Relaxed structures: MnCo4Ga3

One point defect at a time was put into MnCo4Ga3: Mn vacancy; Co vacancy (8-fold site). The perfect cell has 32 atoms. Its lattice was held, and the atoms relaxed.

A neutral Mn vacancy in MnCo4Ga3 (R-3m), 32-atom cell, spin-polarized, relaxed in r2SCAN:
{"group": "R-3m", "cell": {"a": 8.069, "c": 19.806}, "sites": [["Co", "6c", 0, 0, 0.1176], ["Co", "6c", 0, 0, 0.3767], ["Co", "18h", 0.0022, 0.5011, 0.8727], ["Co", "18h", 0.0042, 0.5021, 0.6226], ["Ga", "3b", 0, 0, 0.5], ["Ga", "6c", 0, 0, 0.2549], ["Ga", "9d", 0, 0.5, 0.5], ["Ga", "18h", 0.0042, 0.5021, 0.255], ["Mn", "9e", 0, 0.5, 0]]}

A neutral Mn vacancy in MnCo4Ga3 (R-3m), 32-atom cell, spin-polarized, relaxed in PBEsol:
{"group": "R-3m", "cell": {"a": 8.005, "c": 19.646}, "sites": [["Co", "6c", 0, 0, 0.1257], ["Co", "6c", 0, 0, 0.3764], ["Co", "18h", 0, 0.5, 0.6241], ["Co", "18h", 0.0014, 0.5007, 0.1254], ["Ga", "3b", 0, 0, 0.5], ["Ga", "6c", 0, 0, 0.2534], ["Ga", "9d", 0, 0.5, 0.5], ["Ga", "18h", 0.0036, 0.5018, 0.7457], ["Mn", "9e", 0, 0.5, 0]]}

A neutral Co vacancy (8-fold site) in MnCo4Ga3 (R-3m), 32-atom cell, spin-polarized, relaxed in r2SCAN:
{"group": "R3m", "cell": {"a": 8.069, "c": 19.806}, "sites": [["Co", "3a", 0, 0, 0.1266], ["Co", "3a", 0, 0, 0.3762], ["Co", "3a", 0, 0, 0.8745], ["Co", "9b", 0.0009, 0.5004, 0.1273], ["Co", "9b", 0.0014, 0.5007, 0.6227], ["Co", "9b", 0.003, 0.5015, 0.8713], ["Co", "9b", 0.1688, 0.3375, 0.7115], ["Ga", "3a", 0, 0, 0.2537], ["Ga", "3a", 0, 0, 0.5034], ["Ga", "3a", 0, 0, 0.7427], ["Ga", "9b", 0.0036, 0.5018, 0.5004], ["Ga", "9b", 0.0099, 0.5049, 0.2549], ["Ga", "9b", 0.1679, 0.3357, 0.079], ["Mn", "3a", 0, 0, 0.9994], ["Mn", "9b", 0.1689, 0.3377, 0.3327]]}

A neutral Co vacancy (8-fold site) in MnCo4Ga3 (R-3m), 32-atom cell, spin-polarized, relaxed in PBEsol:
{"group": "R3m", "cell": {"a": 8.005, "c": 19.646}, "sites": [["Co", "3a", 0, 0, 0.1245], ["Co", "3a", 0, 0, 0.6243], ["Co", "3a", 0, 0, 0.8752], ["Co", "9b", 0.0052, 0.5026, 0.6225], ["Co", "9b", 0.167, 0.334, 0.2073], ["Co", "9b", 0.1678, 0.3356, 0.7099], ["Co", "9b", 0.1692, 0.3384, 0.4601], ["Ga", "3a", 0, 0, 0.2606], ["Ga", "3a", 0, 0, 0.4961], ["Ga", "3a", 0, 0, 0.7462], ["Ga", "9b", 0.0022, 0.5011, 0.2536], ["Ga", "9b", 0.1683, 0.3366, 0.833], ["Ga", "9b", 0.1743, 0.3486, 0.0781], ["Mn", "3a", 0, 0, 0.0008], ["Mn", "9b", 0.0075, 0.5037, 0.0008]]}
